Relaxed structures: amorphous Si54La20Ti20Sr6 oxide

A learned potential made each cell by melting and quenching, and DFT then relaxed it at 0 K.

A cell of the glass, with its volume free (La8O66Si19Sr2Ti7), relaxed in r2SCAN+rVV10:
102
Lattice="11.2028 0 0 0 11.2028 0 0 0 11.2028" pbc="T T T"
Si 5.914 9.538 0.091
O 4.358 10.06 0.086
O 10.836 10.24 0.054
O 5.909 7.938 0.207
Si 3.498 0.206 0.3
O 10.638 1.771 0.304
Si 0.601 2.951 0.484
O 11.09 4.347 0.585
O 4.32 1.427 0.961
O 10.504 7.434 1.043
Sr 1.541 8.368 0.985
O 3.247 3.941 1.064
O 2.171 11.002 1.146
Ti 9.67 10.958 1.165
O 7.589 5.69 1.392
O 6.536 10.215 1.419
O 5.724 3.49 1.561
O 1.442 2.241 1.701
Si 4.268 2.869 1.864
La 5.456 6.275 2.08
O 9.168 9.49 2.119
Si 1.388 0.722 2.287
O 8.496 1.111 2.281
O 2.763 6.739 2.374
O 11.064 0.259 2.465
Si 10.106 8.134 2.465
La 7.922 3.71 2.591
Si 6.102 9.821 2.967
O 6.226 8.239 3.236
O 0.242 8.751 3.156
O 4.575 10.355 3.16
O 3.815 2.609 3.338
O 9.286 7.133 3.415
O 2.093 0.439 3.718
Si 7.897 0.854 3.735
Si 2.524 5.969 3.771
O 4.095 5.413 4.045
O 7.137 10.619 3.973
O 6.876 2.036 4.144
O 9.59 3.459 4.097
O 1.64 4.674 4.062
O 6.588 5.236 4.164
Ti 3.558 10.625 4.685
La 11.082 10.554 4.73
O 9.051 0.957 4.95
O 2.293 7.012 5.026
La 7.789 7.433 4.956
La 2.414 2.813 5.112
Si 5.286 5.221 5.129
Si 9.958 2.401 5.201
O 0.247 1.815 5.253
O 2.006 9.618 5.436
O 4.127 0.79 5.591
O 4.706 9.318 5.589
O 9.288 9.107 5.778
O 5.312 6.65 5.957
Si 1.798 8.114 6.048
O 4.952 3.957 6.111
La 6.375 1.485 6.38
O 9.486 2.951 6.694
O 7.796 5.807 6.703
O 0.371 7.88 6.752
Ti 4.934 8.173 6.859
O 2.907 8.072 7.307
Ti 10.115 8.96 7.316
O 10.935 10.507 7.359
O 6.568 8.637 7.568
O 7.357 11.183 7.728
O 1.991 1.055 7.755
O 2.832 3.682 7.828
Si 9.993 3.463 8.132
Ti 4.743 3.759 8.095
O 0.324 4.002 8.144
O 3.831 10.331 8.136
O 4.688 1.674 8.161
O 6.636 3.333 8.151
Ti 7.378 5.134 8.197
Si 3.404 0.704 8.38
O 5.315 5.524 8.447
Si 7.387 9.77 8.472
Si 3.112 8.972 8.715
O 8.852 9.076 8.701
O 9.124 4.646 8.792
Si 1.694 3.831 8.984
O 9.855 2.16 9.13
O 4.456 8.093 9.071
La 0.46 0.162 9.392
O 7.342 6.432 9.62
O 1.873 9.177 9.66
O 2.256 5.057 9.948
Ti 5.582 6.831 9.854
O 6.612 9.998 9.921
O 3.057 0.675 10.023
O 4.436 3.548 9.97
O 1.365 2.725 10.191
Sr 6.27 1.965 10.559
Si 9.252 2.031 10.673
O 8.55 0.596 10.844
Si 3.562 4.601 10.836
O 4.486 5.918 11.042
O 8.343 3.248 11.155
La 9.279 5.802 11.171

A cell of the glass, with its volume free (La6O63Si19Sr2Ti7), relaxed in r2SCAN+rVV10:
97
Lattice="10.8943 0 0 0 10.8943 0 0 0 10.8943" pbc="T T T"
O 7.374 7.845 0.138
O 9.375 6.074 0.213
Si 3.225 1.693 0.273
O 10.737 2.142 0.344
O 2.276 2.967 0.371
Ti 8.256 9.478 0.446
Ti 8.845 2.004 0.748
O 2.527 0.332 0.839
Si 5.665 3.033 0.829
O 4.601 1.836 1.039
O 9.77 8.83 1.027
O 0.53 4.738 1.082
O 8.995 0.298 1.246
O 7.126 2.487 1.168
Si 0.866 3.131 1.203
Ti 5.581 8.482 1.158
O 1.64 8.996 1.632
O 5.245 4.313 1.705
Si 2.848 9.992 1.915
O 9.315 3.331 2.028
O 5.333 6.917 1.998
O 4.386 9.614 2.016
O 7.246 9.586 2.075
O 7.513 5.487 2.296
Sr 0.069 7.214 2.468
Si 5.864 5.519 2.615
O 1.067 2.652 2.708
Si 8.568 4.449 2.915
Ti 8.68 10.23 3.166
O 2.522 10.739 3.347
O 10.589 10.727 3.271
O 8.296 1.147 3.584
O 5.562 1.763 3.596
O 9.825 5.12 3.684
O 9.055 8.53 3.894
O 7.68 3.547 4.021
Si 7.022 2.021 4.095
Si 1.072 10.542 4.093
O 5.644 5.371 4.189
La 10.499 2.446 4.369
O 0.985 6.443 4.73
O 1.15 9.101 4.835
O 3.884 7.913 4.896
La 3.962 0.968 5.072
O 1.169 0.83 5.189
O 7.933 10.123 5.214
O 6.652 7.936 5.409
Si 8.297 8.306 5.366
O 3.421 3.073 5.517
O 8.692 6.638 5.5
Ti 2.138 7.617 5.472
Ti 10.336 5.557 5.592
O 6.977 1.685 5.729
O 0.872 4.01 5.934
Si 5.13 8.308 5.88
La 6.98 5.083 5.978
O 9.288 4.124 6.087
Si 7.979 0.497 6.285
Si 2.429 3.92 6.425
O 5 9.83 6.384
O 9.482 1.053 6.494
O 3.048 5.462 6.656
O 9.166 8.686 6.781
Sr 0.506 10.264 7.084
O 10.603 6.432 7.224
O 4.939 7.325 7.214
O 2.056 8.076 7.186
O 3.01 0.546 7.304
O 7.328 0.158 7.756
Si 4.052 6.074 7.809
O 2.348 3.165 7.905
Si 9.756 7.633 7.907
La 9.895 3.024 8.117
O 7.501 3.866 8.128
O 5.221 4.964 8.087
Si 2.367 1.6 8.348
O 0.859 1.14 8.756
O 8.513 7.05 8.78
O 10.834 8.491 8.766
La 4.579 9.988 8.79
Si 6.35 4.344 9.13
O 3.208 6.535 9.073
Ti 1.761 7.722 9.115
Si 7.812 0.291 9.305
O 10.738 4.596 9.39
O 3.456 1.361 9.587
O 2.305 9.332 9.587
O 8.441 1.749 9.728
O 9.029 10.146 9.662
O 5.596 3.31 10.105
O 6.92 5.478 10.143
O 6.609 10.617 10.212
Si 8.068 6.585 10.284
O 4.843 8.478 10.496
O 0.919 6.843 10.551
Si 10.88 5.528 10.652
La 0.376 10.358 10.806

A cell of the glass, with its volume free (La8O66Si19Sr2Ti7), relaxed in r2SCAN+rVV10:
102
Lattice="11.12 0 0 0 11.12 0 0 0 11.12" pbc="T T T"
O 8.498 3.01 0.133
Si 9.697 6.474 0.268
O 1.422 9.728 0.27
La 3.804 10.229 0.332
Si 9.953 3.606 0.599
Si 0.366 10.909 0.656
O 10.103 7.891 1.007
O 1.432 0.947 1.119
O 9.692 5.116 1.239
La 8.563 0.685 1.334
O 1.624 7.216 1.285
Ti 5.321 6.803 1.475
O 4.187 8.311 1.54
O 1.864 3.526 1.587
O 6.261 4.936 1.642
O 7.226 10.066 1.704
O 10.492 2.596 1.815
O 10.548 10.434 1.923
Si 1.004 2.248 2.005
O 5.015 2.55 2.159
O 3.85 6.002 2.292
O 4.024 0.041 2.437
O 6.846 7.46 2.403
Si 5.903 3.812 2.742
Ti 2.715 7.574 2.684
Ti 10.556 8.617 2.703
Si 7.322 8.98 2.867
Si 4.784 1.253 3.147
O 7.39 3.214 3.189
O 1.197 8.924 3.262
O 10.499 6.817 3.371
O 8.856 8.85 3.437
Sr 8.327 5.681 3.532
O 1.252 1.821 3.551
La 2.867 4.157 3.612
O 6.273 0.933 3.74
O 8.855 1.274 3.944
O 1.978 6.371 3.988
O 5.191 4.257 4.104
O 0.304 4.409 4.07
O 3.683 8.626 4.117
O 6.326 9.331 4.102
Si 7.445 1.926 4.259
Si 0.425 5.992 4.273
O 3.873 1.687 4.416
La 2.357 10.79 4.5
Si 5.095 8.675 4.888
La 10.584 2.416 5.062
O 5.572 7.238 5.492
O 8.803 4.296 5.573
O 0.381 11.088 5.567
O 7.07 2.419 5.795
O 0.047 6.397 5.775
O 2.641 4.101 6.01
O 4.742 9.752 6.101
La 4.632 2.711 6.483
Si 7.672 3.826 6.605
O 6.253 4.719 6.638
O 2.952 0.92 6.876
O 9.556 1.056 6.891
Si 10.665 10.999 6.936
Ti 5.667 6.46 7.165
O 10.006 9.56 7.24
O 0.64 2.752 7.255
Si 1.738 3.963 7.332
Si 0.425 6.657 7.283
O 1.621 7.782 7.384
Si 5.066 9.584 7.682
O 3.955 6.542 7.836
O 1.074 5.31 7.947
O 6.027 8.289 7.894
O 10.16 7.079 7.975
O 8.084 3.54 8.136
O 0.515 0.29 8.236
Ti 1.994 1.399 8.225
O 5.762 10.927 8.246
Si 2.92 7.702 8.362
O 3.649 9.182 8.434
O 2.703 3.304 8.468
Si 9.867 8.586 8.527
O 6.829 6.192 8.615
O 5.414 2.524 8.658
La 9.613 1.938 9.065
O 8.392 8.675 9.16
O 11.002 8.896 9.615
O 3.14 1.158 9.739
Ti 6.938 7.727 9.704
Si 6.422 10.976 9.772
Si 4.498 2.105 9.932
O 2.427 7.361 9.866
O 7.867 0.467 9.96
La 6.647 4.389 10.203
O 6.044 9.463 10.315
O 10.957 3.511 10.475
O 11.034 6.317 10.47
Sr 2.109 4.705 10.627
O 5.412 0.86 10.681
O 8.224 6.532 10.744
O 10.396 0.483 10.834
O 4.422 3.475 10.769
O 5.604 6.737 10.812
Ti 0.889 7.899 10.817

A cell of the glass, with its volume free (La6O63Si19Sr2Ti7), relaxed in r2SCAN+rVV10:
97
Lattice="11.0957 0 0 0 11.0957 0 0 0 11.0957" pbc="T T T"
O 8.885 5.357 0.206
O 0.192 10.09 0.294
O 8.179 10.467 0.4
O 9.338 2.258 0.725
Ti 10.09 3.855 0.813
Si 4.306 8.066 0.799
O 5.343 1.492 1.023
O 0.704 4.861 1.374
O 5.358 7.004 1.551
O 6.256 3.992 1.701
O 3.256 3.724 1.756
Si 0.033 9.752 1.851
Si 8.178 10.087 1.948
O 3.475 8.799 1.958
O 0.95 2.387 2.055
Ti 4.905 2.92 2.137
Si 1.702 3.861 2.181
O 9.595 9.19 2.207
O 0.924 8.451 2.341
O 6.896 9.104 2.291
O 9.525 4.294 2.511
La 10.067 6.486 2.465
Si 6.341 7.612 2.729
O 0.472 10.978 2.76
Si 2.4 8.207 3.029
O 8.21 0.028 3.148
Sr 8.033 2.439 3.074
O 7.685 6.882 3.194
Si 1.027 1.312 3.301
O 2.417 6.629 3.335
O 5.476 2.431 3.741
O 1.648 4.221 3.768
O 2.456 1.242 3.98
O 5.375 7.879 4.05
O 10.9 1.747 4.328
O 2.846 9.006 4.358
Si 2.335 5.474 4.547
O 10.235 7.654 4.559
La 8.181 8.991 4.731
O 5.148 10.415 4.718
Si 4.429 9.015 4.84
O 3.7 5.172 5.257
La 4.279 1.316 5.39
O 1.114 5.961 5.546
Si 10.425 1.178 5.746
O 8.794 1.277 5.735
O 10.846 10.704 5.963
Ti 10.812 6.92 6.07
O 9.24 5.9 6.385
O 4.285 8.45 6.367
O 7.119 7.928 6.465
Sr 5.324 6.194 6.577
O 7.331 10.462 6.774
O 6.518 1.986 6.852
O 9.271 8.862 6.896
Si 7.757 0.909 6.972
O 11.013 2.058 6.964
O 2.588 1.578 7.129
O 0.613 8.3 7.086
Si 10.705 9.591 7.158
Si 7.571 9.002 7.62
O 4.299 10.848 7.558
Si 1.278 2.225 7.823
Si 9.228 5.424 7.921
O 1.542 3.789 8.103
Ti 4.277 9.063 8.101
O 8.779 3.91 8.195
O 6.254 4.623 8.172
Ti 7.09 3.133 8.301
O 10.817 5.682 8.279
O 8.426 1.266 8.382
O 6.069 8.857 8.527
O 3.712 7.201 8.572
O 10.904 10.175 8.624
Ti 3.055 0.495 8.749
O 8.496 6.47 8.947
Si 0.715 4.706 9.144
O 8.275 9.362 9.081
O 1.256 1.3 9.167
O 2.831 9.8 9.223
O 1.721 5.853 9.698
O 4.094 1.5 9.802
Si 3.304 6.236 9.809
La 0.952 8.433 9.802
O 6.269 0.088 9.974
O 6.477 2.719 10.044
La 9.942 0.718 10.103
O 4.275 5.057 10.146
O 10.99 3.792 10.162
Ti 6.892 9.486 10.328
Si 5.561 1.421 10.523
Si 8.872 6.832 10.516
La 6.361 5.14 10.887
O 10.282 7.454 10.938
O 5.151 9.003 10.949
O 7.534 7.603 11.012
O 3.136 7.278 11.09

A cell of the glass, with its volume free (La8O66Si19Sr2Ti7), relaxed in r2SCAN+rVV10:
102
Lattice="11.1587 0 0 0 11.1587 0 0 0 11.1587" pbc="T T T"
Si 3.855 1.499 0.147
Si 9.045 2.261 0.155
O 1.825 9.198 0.296
O 3.75 3.09 0.379
O 2.231 5.44 0.513
O 10.42 8.371 0.644
O 7.949 10.357 0.684
O 4.675 9.739 0.859
O 7.705 1.912 1.048
O 10.31 1.982 1.146
La 3.888 7.458 1.126
Sr 7.862 7.779 1.1
O 10.966 10.703 1.145
Si 0.495 9.171 1.3
O 10.377 5.243 1.462
Si 7.56 0.372 1.691
O 3.62 0.884 1.68
O 6.051 4.421 1.749
La 2.067 3.156 1.968
Si 10.382 0.673 2.125
Si 4.615 10.774 2.115
O 6.133 0.193 2.431
O 5.84 7.759 2.518
O 8.889 0.402 2.791
O 1.162 9.091 2.759
Si 10.781 5.433 3.012
O 0.374 1.069 3.172
Si 5.49 4.157 3.204
O 3.89 3.797 3.288
O 3.847 10.09 3.345
O 1.021 4.708 3.358
O 10.827 7.012 3.354
O 3.134 7.444 3.398
O 7.86 6.818 3.797
O 9.558 4.826 3.92
Si 6.213 7.035 3.88
O 5.425 5.601 4.035
O 6.539 3.229 4.057
Ti 2.511 9.09 4.115
Si 0.896 0.773 4.699
La 2.931 5.596 4.718
O 10.081 9.218 4.684
O 2.015 1.949 4.829
Si 8.77 5.927 4.839
Si 10.85 7.827 4.801
O 1.502 10.512 4.995
O 6.249 10.294 5.184
O 5.892 7.731 5.286
O 1.226 7.76 5.396
La 8.464 10.578 5.499
O 10.79 1.252 5.612
Ti 7.164 3.447 5.747
O 9.895 6.761 5.697
O 3.707 9.05 5.8
Si 5.337 9.165 5.834
O 7.784 5.266 5.911
O 4.199 1.385 6.197
Si 2.757 2.127 6.275
O 7.103 1.74 6.45
O 9.126 3.186 6.493
O 2.822 3.741 6.451
O 5.613 3.808 6.64
Si 10.161 2.022 6.909
O 3.716 6.148 6.86
O 8.447 8.874 7.191
Ti 5.342 2.075 7.391
O 9.318 0.716 7.513
O 1.985 1.427 7.515
O 5.755 9.134 7.459
La 2.48 8.02 7.662
Ti 3.78 4.657 7.896
O 11.02 2.693 8.11
Sr 8.873 5.277 8.148
Si 7.173 8.52 8.064
Ti 7.873 1.631 8.406
O 6.802 6.957 8.444
O 6.3 0.759 8.495
O 4.242 2.841 8.612
O 7.394 3.281 8.78
O 3.068 9.952 8.756
O 2.321 5.229 8.935
O 0.611 9.041 9.005
Ti 1.232 1.883 9.136
O 5.114 5.192 9.138
Si 5.547 6.707 9.534
O 4.316 7.757 9.473
O 7.356 9.203 9.536
O 0.334 0.404 9.617
La 5.2 10.242 9.766
Ti 1.697 10.2 9.857
O 8.905 1.277 10.036
La 9.614 9.942 9.974
O 11.146 5.399 10.087
Si 1.542 4.875 10.327
O 2.707 0.866 10.35
O 1.309 3.24 10.458
O 8.768 6.288 10.551
La 5.96 3.682 10.815
O 5.361 1.198 10.878
O 9.112 3.803 10.877
Si 9.86 5.285 11.093
O 5.936 6.636 11.095

A cell of the glass, with its volume free (La6O64Si19Sr3Ti7), relaxed in r2SCAN+rVV10:
99
Lattice="11.0527 0 0 0 11.0527 0 0 0 11.0527" pbc="T T T"
O 9.425 10.041 0.012
O 2.561 10.536 0.054
Ti 10.468 2.98 0.192
O 1.273 3.401 0.2
O 10.041 4.858 0.234
O 0.195 0.899 0.292
O 6.063 2.266 0.318
O 8.697 2.078 0.483
Si 1.459 0.189 1.022
Sr 3.952 6.139 1.237
O 4.581 9.087 1.205
O 3.79 3.489 1.321
O 8.017 6.32 1.283
Si 5.355 3.127 1.489
O 6.036 4.653 1.454
O 7.169 9.541 1.742
La 9.262 0.123 1.941
O 0.76 10.004 1.893
O 2.174 1.248 1.97
Ti 2.026 3.094 2.113
O 1.739 5.2 2.142
Si 7.367 5.177 2.23
O 10.785 2.871 2.253
Si 5.651 9.695 2.309
O 8.392 4.006 2.531
O 0.691 7.421 2.492
O 5.283 0.195 2.58
O 5.705 2.628 2.996
Si 0.251 8.908 2.985
O 9.715 8.992 3.099
Si 9.822 3.702 3.276
Si 0.867 5.946 3.282
O 10.474 5.194 3.544
O 6.899 5.937 3.598
O 7.632 0.852 3.714
Si 6.036 1.174 3.652
O 4.212 6.25 3.672
O 5.526 8.884 3.694
O 2.16 3.128 3.814
La 7.746 8.314 4.268
O 1.036 9.242 4.401
O 10.502 0.308 4.482
Si 5.512 5.872 4.533
O 9.39 2.85 4.569
O 1.447 6.263 4.757
O 5.341 0.992 5.128
Sr 3.512 8.16 5.176
Ti 8.984 1.23 5.369
O 5.245 4.547 5.382
Si 0.477 10.484 5.356
La 2.879 4.293 5.573
O 5.833 6.979 5.721
O 8.446 10.028 5.664
O 1.828 0.159 5.877
O 0.464 3.909 6.209
O 9.316 7.656 6.208
O 7.523 1.238 6.465
Si 6.016 0.791 6.613
O 10.85 9.816 6.701
Si 9.294 9.188 6.764
O 9.919 1.602 6.902
O 3.129 2.223 6.884
La 0.011 6.151 6.877
O 3.287 6.266 6.9
O 5.584 10.341 7.166
Si 2.21 0.923 7.261
Ti 5.415 5.726 7.291
O 7.03 4.928 7.485
Ti 10.889 3.04 7.631
O 3.586 8.657 7.658
O 5.482 1.738 7.805
O 4.383 4.213 7.851
O 9.519 4.457 7.935
O 0.982 1.399 8.141
Si 4.225 2.655 8.092
O 3.196 0.038 8.16
Si 4.345 9.967 8.166
O 8.839 9.402 8.286
O 1.236 4.17 8.539
O 1.268 7.126 8.513
Si 8.024 4.385 8.615
Ti 3.111 6.996 8.578
O 5.129 6.729 8.718
La 10.077 0.247 9.209
O 7.578 2.96 9.246
O 3.55 2.473 9.532
O 10.274 2.618 9.536
O 4.804 9.812 9.745
O 7.476 0.417 9.921
Ti 2.367 3.87 9.854
O 7.845 5.412 9.878
O 2.944 5.559 10.09
La 7.638 9.057 10.334
Si 7.412 1.915 10.487
O 9.513 7.341 10.473
O 3.01 8.008 10.533
Sr 0.781 6.831 10.908
Si 3.697 9.399 10.909
Si 8.894 5.965 10.965
